Relaxed point defects in TlInS2 (I4/mcm)

Each is one defect in a periodic cell, named by the atoms that it adds and removes. Nearby atoms may have rearranged, and its site needn't be the most stable one. Unless it was free, the lattice is the bulk crystal's, which may come from another functional.

One S vacancy (In12S23Tl12, charge +2), relaxed in r2SCAN:
47
Lattice="-7.9017 7.9017 0 7.9017 7.9017 0 3.9509 3.9509 -10.0491" pbc="T T T"
In 8.03 11.92 -8.458
In 0.1 11.905 -8.403
In 3.818 15.656 -8.389
Tl -3.771 11.541 -8.344
Tl 4.056 11.816 -8.253
Tl -0.02 15.741 -8.288
Tl -0.319 8.042 -8.239
In 3.265 7.21 -7.963
S 1.483 5.441 -6.867
S 1.416 13.273 -6.776
S 5.302 6.626 -6.707
S 2.7 9.248 -6.705
S -1.215 10.645 -6.68
S 6.788 10.739 -6.676
S 5.273 14.491 -6.739
S 2.683 17.134 -6.73
In 0.205 4.233 -5.087
In -3.82 8.009 -5.05
In 0.13 12.04 -5.055
Tl 4.191 4.19 -4.981
In 4.186 8.119 -5.039
Tl 8.178 8.186 -4.967
Tl 0.284 8.207 -4.918
Tl 4.109 12.103 -4.907
S 2.781 6.761 -3.488
S 2.681 14.556 -3.455
S 1.313 2.71 -3.428
S -1.308 5.307 -3.402
S 1.321 10.603 -3.388
S -1.303 13.185 -3.358
S -2.588 9.239 -3.268
S 5.401 9.326 -3.201
In -0.747 3.238 -2.193
In -3.974 7.872 -1.674
In 3.952 7.912 -1.655
Tl -4.051 11.66 -1.676
In -0.17 11.697 -1.718
Tl -0.245 7.787 -1.619
Tl 3.611 11.858 -1.557
Tl 0.006 15.455 -1.645
S 5.257 6.531 -0.056
S -1.479 2.441 -0.044
S -2.655 6.54 -0.024
S -5.273 9.186 -0.001
S 2.604 9.185 -0.009
S -1.428 10.409 -0.026
S 1.187 13.031 -0.031

One S vacancy (In12S23Tl12, charge -2), relaxed in r2SCAN:
47
Lattice="-7.9017 7.9017 0 7.9017 7.9017 0 3.9509 3.9509 -10.0491" pbc="T T T"
S 2.88 6.846 -10.028
S -1.297 13.179 -10.024
S 5.344 17.18 -9.995
Tl 0.498 7.75 -8.465
In 4.533 8.348 -8.482
In -0.099 11.735 -8.37
In 7.782 11.754 -8.379
In 4.05 15.85 -8.38
Tl 3.832 4.374 -8.333
Tl 3.877 11.802 -8.312
Tl -0.092 15.668 -8.178
S 5.241 14.376 -6.759
S 1.201 5.131 -6.688
S -1.426 10.439 -6.734
S 6.474 10.448 -6.714
S 1.224 13.02 -6.665
S 2.634 16.993 -6.677
S 5.349 6.407 -6.62
S 2.608 9.154 -6.64
Tl -0.084 7.734 -5.17
In 3.948 7.734 -5.136
Tl -4.212 11.548 -5.034
Tl 3.612 11.551 -4.96
In 7.708 11.745 -4.985
In -0.228 11.768 -5.02
In 3.942 15.61 -5.046
Tl 0.035 15.669 -4.857
S 1.268 2.586 -3.461
S -1.363 5.356 -3.456
S 2.61 6.541 -3.405
S -2.714 9.167 -3.395
S 5.193 9.16 -3.414
S 1.195 10.53 -3.354
S -1.373 13.152 -3.3
S 2.617 14.41 -3.33
In 0.609 4.621 -1.67
In -4.031 7.904 -1.695
In 3.875 7.896 -1.731
Tl -0.064 8.141 -1.724
Tl 4.562 11.889 -1.745
In 0.114 12.019 -1.653
Tl 7.778 8.548 -1.588
Tl -3.839 11.94 -1.582
S -2.643 6.643 -0.034
S 5.15 6.566 -0.041
S 2.578 9.146 -0.014
S -1.257 10.631 -0.041

One S vacancy (In12S23Tl12, charge +1, atomic moments summing to 0.6 μB), relaxed in r2SCAN:
47
Lattice="-7.9017 7.9017 0 7.9017 7.9017 0 3.9509 3.9509 -10.0491" pbc="T T T"
Tl -3.802 11.605 -8.35
In 0.088 11.894 -8.398
In 8.039 11.927 -8.442
In 3.837 15.662 -8.396
Tl 7.836 7.842 -8.298
Tl -0.251 8.002 -8.248
Tl 4.051 11.771 -8.248
In 3.236 7.204 -7.907
S 1.471 5.441 -6.829
S 1.408 13.272 -6.782
S 5.341 6.639 -6.698
S 2.696 9.298 -6.667
S -1.225 10.636 -6.678
S 6.764 10.696 -6.712
S 5.28 14.497 -6.738
S 2.679 17.127 -6.741
In 0.182 4.215 -5.089
In -3.828 8.011 -5.055
In 0.115 12.04 -5.059
Tl 4.171 4.205 -4.977
In 4.168 8.098 -5.033
Tl 8.151 8.202 -4.979
Tl 0.28 8.18 -4.918
Tl 4.125 12.095 -4.913
S 1.357 2.713 -3.456
S 2.763 6.723 -3.457
S 2.676 14.547 -3.465
S -1.314 5.315 -3.417
S 1.308 10.605 -3.389
S -1.293 13.199 -3.351
S -2.6 9.242 -3.265
S 5.383 9.313 -3.234
In -0.731 3.212 -2.217
In -3.98 7.856 -1.684
In 3.969 7.91 -1.662
Tl -4.077 11.651 -1.671
In -0.151 11.722 -1.709
Tl -0.239 7.757 -1.627
Tl 3.66 11.842 -1.567
Tl 0.012 15.522 -1.643
S -1.456 2.508 -0.028
S -2.664 6.54 -0.025
S 5.279 6.55 -0.046
S -5.279 9.167 -0.009
S 2.621 9.185 -0.009
S -1.413 10.416 -0.031
S 1.203 13.048 -0.024

One S vacancy (In12S23Tl12, charge -1, atomic moments summing to 0.6 μB), relaxed in r2SCAN:
47
Lattice="-7.9017 7.9017 0 7.9017 7.9017 0 3.9509 3.9509 -10.0491" pbc="T T T"
S -1.302 13.195 -10.039
S 5.364 17.221 -10.029
In 4.371 8.317 -8.512
Tl 0.399 7.797 -8.427
In -0.073 11.775 -8.39
In 7.821 11.79 -8.375
In 4.115 15.888 -8.385
Tl 3.903 4.318 -8.288
Tl 3.915 11.925 -8.346
Tl 0.184 15.706 -8.239
S 5.302 6.575 -6.754
S -1.412 10.47 -6.762
S 1.219 5.152 -6.656
S 2.625 9.165 -6.681
S 6.495 10.474 -6.727
S 1.242 13.055 -6.675
S 5.258 14.399 -6.742
S 2.652 17.023 -6.703
Tl -0.091 7.702 -5.113
In 3.895 7.732 -5.113
Tl -4.209 11.559 -5.004
Tl 3.68 11.557 -4.995
In -0.177 11.743 -5.037
In 7.738 11.743 -4.974
In 3.911 15.623 -5.047
Tl -0.091 15.637 -4.881
S 1.282 2.587 -3.399
S 2.588 6.51 -3.373
S 5.176 9.147 -3.425
S -2.723 9.163 -3.399
S 1.228 10.537 -3.354
S -1.295 5.309 -3.34
S -1.368 13.129 -3.338
S 2.61 14.405 -3.335
In -4.039 7.898 -1.695
In 3.867 7.891 -1.724
Tl -0.084 8.132 -1.719
Tl 4.403 11.898 -1.715
In 0.123 12.026 -1.667
In 0.453 4.371 -1.562
Tl 7.783 8.373 -1.558
Tl -3.854 11.94 -1.61
S -1.149 2.816 -0.02
S -2.637 6.641 -0.04
S 5.169 6.584 -0.041
S 2.597 9.169 -0.009
S -1.217 10.64 -0.02

One Tl vacancy (In12S24Tl11, charge -1), relaxed in r2SCAN:
47
Lattice="-7.9017 7.9017 0 7.9017 7.9017 0 3.9509 3.9509 -10.0491" pbc="T T T"
S 5.24 9.191 -10.01
S 6.606 13.152 -10.034
S 5.287 17.125 -10.039
In 3.92 7.827 -8.375
Tl -0.084 7.939 -8.375
Tl 7.889 7.921 -8.382
Tl 4.027 11.844 -8.38
In -0.079 11.869 -8.382
In 7.978 11.863 -8.374
In 3.9 15.884 -8.382
S 5.243 14.528 -6.751
S 1.312 5.304 -6.681
S 5.302 6.591 -6.713
S 2.651 9.189 -6.687
S -1.322 10.503 -6.718
S 6.601 10.57 -6.725
S 1.276 13.144 -6.703
S 2.594 17.106 -6.669
Tl -3.922 11.873 -5.493
In 0.016 3.958 -5.034
Tl 0.109 7.853 -5.027
In 4.002 7.895 -5.032
In -0.02 11.818 -5.039
Tl 3.855 11.862 -5.041
In 3.951 15.808 -5.038
Tl 0.001 15.788 -4.829
S 1.317 2.656 -3.359
S 2.655 6.601 -3.376
S 1.321 10.531 -3.367
S -1.293 13.146 -3.364
S 2.644 14.483 -3.369
S -1.301 5.256 -3.343
S -2.622 9.195 -3.35
S 5.253 9.217 -3.331
Tl 3.966 3.976 -1.884
In 0.012 3.936 -1.672
In -3.973 7.921 -1.692
Tl -0.092 7.915 -1.669
In 3.951 7.883 -1.668
In 0.041 11.874 -1.686
Tl 4.044 11.855 -1.681
Tl 0.021 15.789 -1.225
S -1.351 2.647 -0.037
S -2.685 6.614 -0.003
S 5.248 6.559 -0.011
S -5.276 9.237 -0.023
S -1.297 10.576 -0.033

One In vacancy (In11S24Tl12, charge -3), loosely relaxed in r2SCAN:
47
Lattice="-7.9017 7.9017 0 7.9017 7.9017 0 3.9509 3.9509 -10.0491" pbc="T T T"
S 2.683 14.526 -10.047
S 5.307 17.146 -9.989
Tl 3.93 4.562 -8.386
Tl 0.565 7.876 -8.371
Tl 7.189 7.87 -8.382
Tl 3.938 11.046 -8.39
In 7.896 11.827 -8.423
In 3.989 15.814 -8.35
In -0.006 11.842 -8.342
S 1.275 5.219 -6.69
S -1.312 10.555 -6.659
S 6.619 10.556 -6.694
S 1.303 13.164 -6.671
S 5.295 14.498 -6.68
S 2.677 17.116 -6.664
S 5.411 6.408 -6.552
S 2.493 9.3 -6.544
In 3.964 7.852 -5.251
Tl 3.819 11.864 -5.107
Tl 0.092 15.811 -5.103
In -0.028 3.975 -4.954
In -3.912 7.899 -5.03
Tl 0.044 8.044 -4.977
Tl -3.884 11.862 -5.04
In -0.044 11.917 -4.996
S 2.651 6.578 -3.503
S 5.208 9.145 -3.443
S 2.63 14.484 -3.393
S 1.281 2.655 -3.311
S -1.307 5.269 -3.286
S -2.641 9.197 -3.309
S 1.295 10.608 -3.328
S -1.297 13.202 -3.274
In 3.912 7.819 -1.763
In -3.984 7.857 -1.7
Tl 7.704 8.06 -1.693
Tl 4.083 11.615 -1.7
Tl 0.101 8.002 -1.553
Tl -3.915 11.886 -1.629
In 0.048 11.928 -1.608
In 0.035 4.007 -1.539
S -1.395 2.576 -0.175
S 1.498 5.418 -0.223
S 5.263 6.587 -0.058
S 2.663 9.196 -0.064
S -2.68 6.585 -0.007
S -5.249 9.179 -0.003

One In vacancy (In11S24Tl12, charge -2, atomic moments summing to 0.7 μB), loosely relaxed in r2SCAN:
47
Lattice="-7.9017 7.9017 0 7.9017 7.9017 0 3.9509 3.9509 -10.0491" pbc="T T T"
S 1.277 10.531 -10.039
S -1.306 13.122 -10.039
S 2.685 14.527 -10.047
S 5.294 17.145 -9.983
Tl 3.936 4.637 -8.391
Tl 0.625 7.873 -8.368
Tl 7.105 7.876 -8.395
Tl 3.939 11.015 -8.386
In 7.902 11.825 -8.428
In -0.002 11.846 -8.328
In 3.984 15.811 -8.339
S 1.287 5.226 -6.703
S 6.616 10.546 -6.711
S 1.308 13.17 -6.66
S 5.305 14.496 -6.672
S 2.675 17.125 -6.654
S 5.399 6.411 -6.568
S 2.499 9.29 -6.568
S -1.301 10.551 -6.645
In 3.965 7.855 -5.231
Tl 3.843 11.91 -5.117
Tl 0.133 15.812 -5.139
In -0.023 3.968 -4.971
In -3.905 7.901 -5.025
Tl 0.037 8.033 -4.975
Tl -3.889 11.831 -5.029
In -0.026 11.909 -4.983
S 2.643 6.571 -3.504
S 5.209 9.16 -3.441
S 2.635 14.476 -3.392
S 1.284 2.654 -3.318
S -1.313 5.256 -3.305
S -2.638 9.192 -3.295
S 1.316 10.599 -3.314
S -1.302 13.204 -3.279
In 3.907 7.825 -1.774
In -3.988 7.85 -1.689
Tl 7.696 8.023 -1.711
Tl 4.037 11.623 -1.698
In 0.028 4.003 -1.561
Tl -3.876 11.889 -1.616
In 0.047 11.93 -1.611
Tl 0.083 8.025 -1.545
S -1.399 2.572 -0.169
S 1.464 5.422 -0.204
S 5.255 6.585 -0.07
S 2.664 9.197 -0.066

One interstitial S atom (In12S25Tl12, charge -2), loosely relaxed in r2SCAN:
49
Lattice="-7.9017 7.9017 0 7.9017 7.9017 0 3.9509 3.9509 -10.0491" pbc="T T T"
S 2.593 6.576 -9.999
S 9.149 10.624 -10.02
S 2.609 14.478 -9.879
In 0.549 12.637 -8.595
Tl 4.121 11.804 -8.521
In 3.949 7.932 -8.381
Tl 8.004 8.282 -8.431
In 7.937 12.091 -8.351
Tl -0.049 8.604 -8.33
Tl -3.576 12.014 -8.347
In 4.119 15.805 -8.183
S -0.896 11.247 -7.187
S 5.312 6.624 -6.76
S 6.671 10.562 -6.771
S 5.072 13.851 -6.811
S 1.392 5.3 -6.627
S 2.678 9.189 -6.628
S 2.387 16.883 -6.63
S 1.635 13.442 -6.484
S -2.275 9.024 -6.273
Tl -3.781 11.251 -5.138
In 0.141 12.019 -5.09
In 0.071 3.931 -5.036
Tl 0.101 7.736 -5.041
In 3.967 7.741 -5.013
Tl 4.017 11.682 -5.038
In 4.033 15.526 -5.026
Tl 0.118 15.807 -5.028
S -1.357 5.162 -3.376
S 2.62 6.439 -3.391
S 1.187 10.498 -3.4
S -1.363 13.086 -3.372
S 2.56 14.358 -3.369
S 1.262 2.569 -3.342
S 5.172 9.085 -3.266
S -2.815 9.143 -3.064
Tl 3.812 3.819 -1.771
Tl -0.399 7.809 -1.759
In -0.083 3.849 -1.678
Tl 7.54 7.738 -1.669
In 3.741 7.785 -1.667
In -0.169 11.709 -1.679
Tl 3.733 11.696 -1.657
In -4.29 7.831 -1.622
S 1.261 5.212 -0.079
S -2.677 6.755 -0.057
S 1.201 13.085 -0.094
S 2.563 9.223 -0.02
S -5.326 9.423 -0.047

One interstitial Tl atom (In12S24Tl13, charge +3), relaxed in r2SCAN:
49
Lattice="-7.9017 7.9017 0 7.9017 7.9017 0 3.9509 3.9509 -10.0491" pbc="T T T"
S 2.65 6.789 -9.985
S 1.34 10.457 -10.046
S -1.243 13.095 -9.962
S 6.647 13.088 -10.047
S 5.163 16.804 -9.882
Tl 4.087 5.132 -8.684
Tl 4.239 11.828 -8.451
Tl -0.013 7.795 -8.379
Tl 7.876 7.97 -8.383
In 3.92 8.41 -8.378
In 8.034 11.813 -8.404
In 0.263 11.881 -8.351
In 3.85 15.241 -8.332
Tl -3.364 10.492 -7.822
S 5.183 6.804 -6.845
S 1.394 5.271 -6.734
S -1.05 10.477 -6.666
S 6.647 10.547 -6.737
S 2.719 16.922 -6.742
S 2.556 9.385 -6.619
S 1.371 13.25 -6.626
S 5.326 14.348 -6.592
In 0.011 4.021 -5.063
Tl 4.02 11.855 -5.06
Tl 0.016 7.919 -4.981
In 3.844 7.979 -5.016
Tl 7.811 8.105 -4.979
Tl 3.822 4.213 -4.904
In 0.097 12.029 -4.915
In 4.002 15.667 -4.925
S 1.338 2.648 -3.422
S 2.59 6.538 -3.431
S -1.322 5.226 -3.344
S -2.678 9.131 -3.272
S 5.259 9.112 -3.311
S 1.261 10.543 -3.299
S -1.388 13.15 -3.272
S 2.559 14.41 -3.343
In 0.093 3.974 -1.752
Tl 3.815 11.664 -1.776
In -4 7.738 -1.652
In 3.926 7.737 -1.684
Tl -0.113 7.772 -1.719
Tl -4.022 11.599 -1.65
Tl -0.13 15.445 -1.699
In -0.209 11.676 -1.649
S 1.406 5.336 -0.102
S 5.304 6.488 -0.026
S -1.459 10.275 -0.033

One interstitial Tl atom (In12S24Tl13, charge +1), relaxed in r2SCAN:
49
Lattice="-7.9017 7.9017 0 7.9017 7.9017 0 3.9509 3.9509 -10.0491" pbc="T T T"
S 2.629 6.601 -9.981
S 6.58 13.165 -10.032
S 5.111 16.96 -10.007
Tl 4.318 11.775 -8.588
In 0.738 12.603 -8.641
Tl 0.182 8.375 -8.494
In 4.026 7.91 -8.38
Tl 7.906 8.274 -8.373
Tl -3.391 12.02 -8.376
In 8.065 12.023 -8.392
In 3.818 15.629 -8.356
S -0.695 11.172 -7.192
S 6.659 10.62 -6.79
S 5.361 6.612 -6.714
S 2.72 9.201 -6.666
S 5.147 14.344 -6.664
S 1.389 5.295 -6.592
S 2.603 17.009 -6.642
S 1.658 13.527 -6.473
Tl -2.246 9.356 -5.938
Tl 0.411 7.746 -5.079
Tl 4.039 11.658 -5.139
In 0.179 12.1 -5.063
In -0.032 3.973 -5.004
Tl 3.694 4.002 -5.009
In 4.028 7.834 -5.03
Tl 7.76 8.017 -4.965
In 3.458 15.273 -4.991
S 2.585 6.487 -3.484
S 1.251 2.605 -3.368
S 1.217 10.516 -3.431
S -1.39 13.088 -3.387
S -1.408 5.191 -3.345
S -3.067 8.85 -3.274
S 5.168 9.112 -3.234
S 2.274 14.173 -3.147
Tl -0.507 7.823 -1.914
Tl 3.773 11.575 -1.75
In -0.077 3.898 -1.677
In 3.736 7.738 -1.66
Tl -4.048 11.522 -1.726
In -0.093 11.769 -1.722
In -4.316 7.612 -1.553
Tl 7.549 7.751 -1.571
S 1.324 5.23 -0.062
S -2.546 6.678 -0.05
S 5.199 6.569 -0.017
S -5.204 9.345 -0.006
S -1.44 10.409 -0.004

One interstitial Tl atom (In12S24Tl13, charge +2, atomic moments summing to 0.7 μB), relaxed in r2SCAN:
49
Lattice="-7.9017 7.9017 0 7.9017 7.9017 0 3.9509 3.9509 -10.0491" pbc="T T T"
S 1.387 10.473 -10.044
S -1.205 13.077 -9.987
S 5.098 16.891 -9.916
Tl 3.916 4.985 -8.981
Tl -0.095 7.832 -8.43
Tl 7.792 7.926 -8.355
In 3.91 8.299 -8.38
Tl 4.178 11.842 -8.447
In 8.003 11.806 -8.399
In 0.291 11.9 -8.354
In 3.784 15.383 -8.355
Tl -3.4 10.581 -7.434
S 5.138 6.735 -6.816
S 1.383 5.263 -6.746
S 6.64 10.544 -6.713
S 2.517 16.807 -6.668
S 2.601 9.4 -6.637
S -0.874 10.446 -6.641
S 1.407 13.28 -6.629
S 5.279 14.406 -6.647
In 0.039 4.018 -5.063
Tl 4.089 11.847 -5.074
Tl 0.01 7.905 -5.021
In 3.896 8.021 -5.03
Tl 7.76 8.095 -4.954
In 0.194 11.986 -4.924
In 3.923 15.632 -4.937
Tl 3.857 4.351 -4.825
S 1.327 2.666 -3.391
S -1.313 5.273 -3.394
S 2.616 6.585 -3.427
S -2.685 9.122 -3.343
S 5.269 9.157 -3.293
S 1.33 10.487 -3.301
S -1.326 13.078 -3.283
S 2.587 14.36 -3.279
In 0.057 4.022 -1.757
Tl 3.803 11.699 -1.781
In -3.927 7.75 -1.657
Tl -0.046 7.776 -1.734
In 3.963 7.768 -1.67
Tl -0.011 15.28 -1.716
Tl -4.003 11.561 -1.622
In -0.115 11.624 -1.64
S 1.401 5.323 -0.08
S -1.44 2.996 -0.016
S 5.298 6.491 -0.012
S 2.683 9.139 0.001
S -1.437 10.261 -0.046

One interstitial In atom (In13S24Tl12, charge +3), relaxed in r2SCAN:
49
Lattice="-7.9017 7.9017 0 7.9017 7.9017 0 3.9509 3.9509 -10.0491" pbc="T T T"
S 2.653 6.757 -9.955
S -1.293 13.105 -9.977
S 6.623 13.108 -10.032
S 5.195 16.807 -9.864
Tl 3.888 4.97 -8.573
Tl 0.039 7.772 -8.362
Tl 7.886 7.946 -8.399
In 3.975 8.298 -8.353
Tl 4.196 11.744 -8.445
In 7.987 11.802 -8.398
In 0.245 11.915 -8.403
In 3.876 15.171 -8.341
In -3.233 10.347 -7.874
S 5.201 6.726 -6.802
S 2.827 16.965 -6.79
S 1.357 5.258 -6.722
S -1.064 10.502 -6.707
S 6.624 10.531 -6.726
S 1.365 13.243 -6.65
S 2.603 9.35 -6.626
S 5.341 14.319 -6.587
In -0.02 3.995 -5.041
Tl 0.079 7.935 -4.964
In 3.902 7.956 -5.007
Tl 7.823 8.069 -5.025
Tl 3.987 11.841 -5.045
Tl 3.818 4.169 -4.924
In -3.855 7.776 -4.934
In 0.08 12.062 -4.92
S 1.323 2.639 -3.405
S 2.607 6.551 -3.417
S 2.568 14.456 -3.363
S -1.328 5.223 -3.322
S 5.275 9.142 -3.299
S -2.66 9.169 -3.289
S 1.235 10.587 -3.294
S -1.403 13.205 -3.293
Tl 3.844 11.743 -1.759
In 0.08 3.961 -1.724
In -4.011 7.809 -1.662
Tl -0.141 7.802 -1.707
In 3.919 7.787 -1.675
Tl -4.061 11.666 -1.661
In -0.24 11.741 -1.661
Tl -0.123 15.578 -1.725
S 1.398 5.326 -0.081
S -1.471 10.314 -0.057
S -2.619 6.524 -0.031
S 5.305 6.524 -0.023

One interstitial In atom (In13S24Tl12, charge +1), relaxed in r2SCAN:
49
Lattice="-7.9017 7.9017 0 7.9017 7.9017 0 3.9509 3.9509 -10.0491" pbc="T T T"
S 2.597 6.641 -9.968
S 9.163 10.566 -10.035
S 6.56 13.179 -10.035
S 5.154 16.995 -10.043
Tl 4.247 11.822 -8.551
In 0.52 12.544 -8.579
Tl 0.208 8.342 -8.478
In 4.028 7.946 -8.382
Tl 7.944 8.302 -8.404
Tl -3.611 12.035 -8.414
In 8.027 12.056 -8.373
In 3.854 15.665 -8.409
S -0.967 11.215 -7.08
S 6.659 10.619 -6.773
S 5.357 6.619 -6.742
S 5.111 14.299 -6.715
S 2.684 17.045 -6.672
S 1.431 5.275 -6.595
S 2.713 9.194 -6.637
S 1.623 13.466 -6.514
In -1.976 9.07 -5.912
Tl 4.057 11.648 -5.101
In 0.028 3.942 -4.999
Tl 0.527 7.643 -4.977
In 4.064 7.813 -5.023
Tl 7.749 8.006 -5.031
Tl -4 11.752 -5.01
In 0.149 12.099 -5.04
In 3.445 15.285 -5.045
S 2.673 6.437 -3.451
S -1.367 5.193 -3.363
S -3.038 8.885 -3.371
S 1.193 10.516 -3.423
S -1.389 13.135 -3.364
S 1.265 2.578 -3.338
S 5.182 9.134 -3.24
S 2.293 14.194 -3.194
Tl -0.513 7.842 -1.84
In -0.076 3.897 -1.673
Tl -4.08 11.591 -1.688
Tl 3.748 11.607 -1.74
In -0.106 11.781 -1.713
In -4.311 7.687 -1.611
In 3.764 7.77 -1.65
Tl 7.581 7.754 -1.648
S 1.321 5.26 -0.075
S -2.617 6.724 -0.022
S -5.281 9.358 -0.048
S -1.439 10.445 -0.025

One interstitial In atom (In13S24Tl12, charge +2, atomic moments summing to 0.7 μB), relaxed in r2SCAN:
49
Lattice="-7.9017 7.9017 0 7.9017 7.9017 0 3.9509 3.9509 -10.0491" pbc="T T T"
S -1.265 13.103 -9.97
S 6.609 13.113 -10.031
S 5.128 16.881 -9.811
Tl 3.765 4.91 -8.796
Tl 0.001 7.809 -8.376
Tl 7.868 7.91 -8.419
In 3.957 8.23 -8.381
Tl 4.164 11.733 -8.435
In 7.968 11.803 -8.402
In 0.241 11.91 -8.368
In 3.853 15.211 -8.333
In -3.307 10.398 -7.621
S 5.195 6.69 -6.813
S 1.367 5.254 -6.744
S -0.946 10.45 -6.656
S 6.636 10.524 -6.715
S 2.678 16.814 -6.716
S 2.644 9.351 -6.635
S 1.382 13.247 -6.623
S 5.334 14.31 -6.602
In 0.005 4.013 -5.056
Tl 3.89 4.204 -4.953
Tl 0.108 7.939 -4.98
In 3.962 7.963 -5.027
Tl 7.858 8.059 -5.045
Tl 4.04 11.803 -5.03
In 0.136 11.994 -4.909
In 4.009 15.607 -4.926
S 1.297 2.669 -3.382
S -1.325 5.293 -3.397
S 2.635 6.574 -3.432
S -2.668 9.148 -3.333
S 5.286 9.164 -3.291
S 1.275 10.541 -3.251
S -1.362 13.158 -3.296
S 2.573 14.418 -3.292
Tl -0.081 15.514 -1.753
In 0.031 4.041 -1.747
Tl -0.106 7.83 -1.715
In 3.92 7.814 -1.679
Tl -4.073 11.674 -1.695
Tl 3.81 11.787 -1.739
In -3.976 7.829 -1.646
In -0.176 11.745 -1.624
S 1.403 5.331 -0.074
S -1.451 10.299 -0.064
S -1.436 2.996 -0.012
S -2.6 6.547 -0.013
S 5.293 6.535 -0.03

S in place of one Tl atom (In12S25Tl11, charge +1), loosely relaxed in r2SCAN:
48
Lattice="-7.9017 7.9017 0 7.9017 7.9017 0 3.9509 3.9509 -10.0491" pbc="T T T"
In 0.226 12.102 -8.613
In 3.926 7.939 -8.53
Tl 0.098 7.837 -8.442
In 8.053 11.889 -8.392
Tl 4.223 11.97 -8.434
In 4.036 15.888 -8.449
Tl 0.256 15.98 -8.091
S -3.181 12.392 -7.351
S -1.582 11.137 -6.984
S 5.269 6.428 -6.846
S 6.601 10.536 -6.833
S 5.289 14.45 -6.823
S 2.711 9.103 -6.741
S 1.407 13.149 -6.722
S 2.718 17.123 -6.735
S 1.336 5.257 -6.625
Tl -0.134 7.715 -5.064
Tl 3.9 11.641 -5.101
In 7.809 11.82 -5.079
In 3.9 15.631 -5.127
In 3.758 7.712 -5.006
In -0.028 12.085 -5.026
Tl 7.823 7.945 -4.664
Tl 3.634 3.656 -4.634
S -2.627 9.043 -3.48
S 1.167 10.527 -3.517
S 2.551 14.399 -3.453
S 1.106 2.53 -3.378
S -1.388 5.265 -3.426
S 5.148 9.068 -3.45
S 2.493 6.512 -3.303
S -1.372 13.233 -3.333
In -3.999 7.804 -1.815
Tl 3.847 11.795 -1.79
In -0.09 3.971 -1.743
In 3.907 7.809 -1.68
Tl -0.148 7.913 -1.68
In -0.009 11.862 -1.74
Tl -3.912 11.843 -1.426
Tl 0.022 15.791 -1.061
S -5.16 9.29 -0.194
S 1.324 5.229 -0.103
S -2.649 6.554 -0.098
S 1.408 13.13 -0.116
S -1.402 2.676 -0.046
S 5.272 6.534 -0.024
S 2.719 9.226 0
S -1.281 10.58 -0.021

S in place of one In atom (In11S25Tl12, charge +1), loosely relaxed in r2SCAN:
48
Lattice="-7.9017 7.9017 0 7.9017 7.9017 0 3.9509 3.9509 -10.0491" pbc="T T T"
S 1.355 10.531 -10.047
S 9.274 10.553 -10.041
S 6.646 13.13 -10.002
S -1.279 13.151 -10.017
S 2.67 14.488 -10.027
S 5.266 17.114 -10.028
S 2.997 7.009 -9.616
Tl -3.763 11.803 -8.518
Tl 0.173 15.761 -8.523
S 4.042 8.255 -8.357
In 0.076 11.842 -8.363
Tl 4.167 11.857 -8.408
Tl 0.1 7.932 -8.318
In 7.975 11.822 -8.332
In 4.016 15.773 -8.343
S 5.038 6.997 -7.064
S 6.57 10.506 -6.725
S -1.34 10.563 -6.739
S 5.279 14.408 -6.693
S 2.656 17.045 -6.652
S 1.288 5.233 -6.597
S 1.304 13.16 -6.632
S 2.32 9.189 -6.535
Tl 3.716 3.773 -5.16
Tl 0.058 15.852 -5.176
Tl 3.764 11.741 -5.107
Tl -0.068 7.842 -4.951
In 3.759 7.977 -4.99
In -0.044 11.816 -5.01
In 7.769 11.843 -4.994
In 3.961 15.678 -5.003
S 1.242 2.602 -3.358
S 2.609 6.511 -3.35
S -2.655 9.138 -3.345
S 5.207 9.149 -3.349
S 1.271 10.529 -3.314
S -1.32 13.187 -3.35
S 2.605 14.441 -3.312
S -1.351 5.232 -3.241
Tl -3.91 11.79 -1.87
Tl -0.065 15.684 -1.842
In 0.182 4.099 -1.68
In 3.906 7.819 -1.661
In -0.032 11.885 -1.662
Tl 3.843 11.899 -1.71
In -3.971 7.866 -1.642
Tl -0.096 8.012 -1.65
S 1.676 5.165 -0.049

Tl in place of one S atom (In12S23Tl13, charge +1), relaxed in r2SCAN:
48
Lattice="-7.9017 7.9017 0 7.9017 7.9017 0 3.9509 3.9509 -10.0491" pbc="T T T"
S -1.285 13.203 -10.038
S 5.346 17.172 -10.005
Tl 6.043 9.201 -9.717
Tl 0.052 7.847 -8.375
Tl -3.932 11.671 -8.409
In -0.063 11.745 -8.407
In 4.066 15.781 -8.405
In 7.749 11.917 -8.338
In 3.989 7.695 -8.18
Tl 3.796 11.869 -8.246
Tl 0.316 15.461 -8.083
S -1.422 10.448 -6.793
S 6.424 10.504 -6.758
S 2.659 17.039 -6.755
S 1.247 5.199 -6.702
S 2.659 9.145 -6.687
S 1.289 12.98 -6.678
S 5.255 14.379 -6.75
S 5.273 6.397 -6.555
Tl 3.608 3.849 -5.096
In 7.695 11.772 -5.085
In 3.957 15.704 -5.071
Tl -0.013 7.722 -5.042
In 3.971 7.852 -4.991
In -0.192 11.719 -5.038
Tl 3.754 11.728 -4.884
Tl -0.04 15.708 -4.823
S 1.242 2.657 -3.485
S -1.414 5.351 -3.517
S 2.569 6.605 -3.394
S -2.673 9.201 -3.406
S 1.236 10.535 -3.364
S -1.357 13.154 -3.363
S 2.618 14.49 -3.371
S 5.238 9.224 -3.323
In 0.396 4.568 -1.921
Tl -3.654 11.691 -1.849
In -3.992 7.925 -1.714
In 3.812 7.984 -1.721
Tl -0.089 8.215 -1.663
In 0.121 12.032 -1.704
Tl 7.932 8.519 -1.562
Tl 4.303 12.036 -1.632
S -1.023 3.038 -0.171
S -2.635 6.63 -0.063
S -1.278 10.648 -0.08
S 4.8 6.439 -0.011
S 2.562 9.275 -0.002
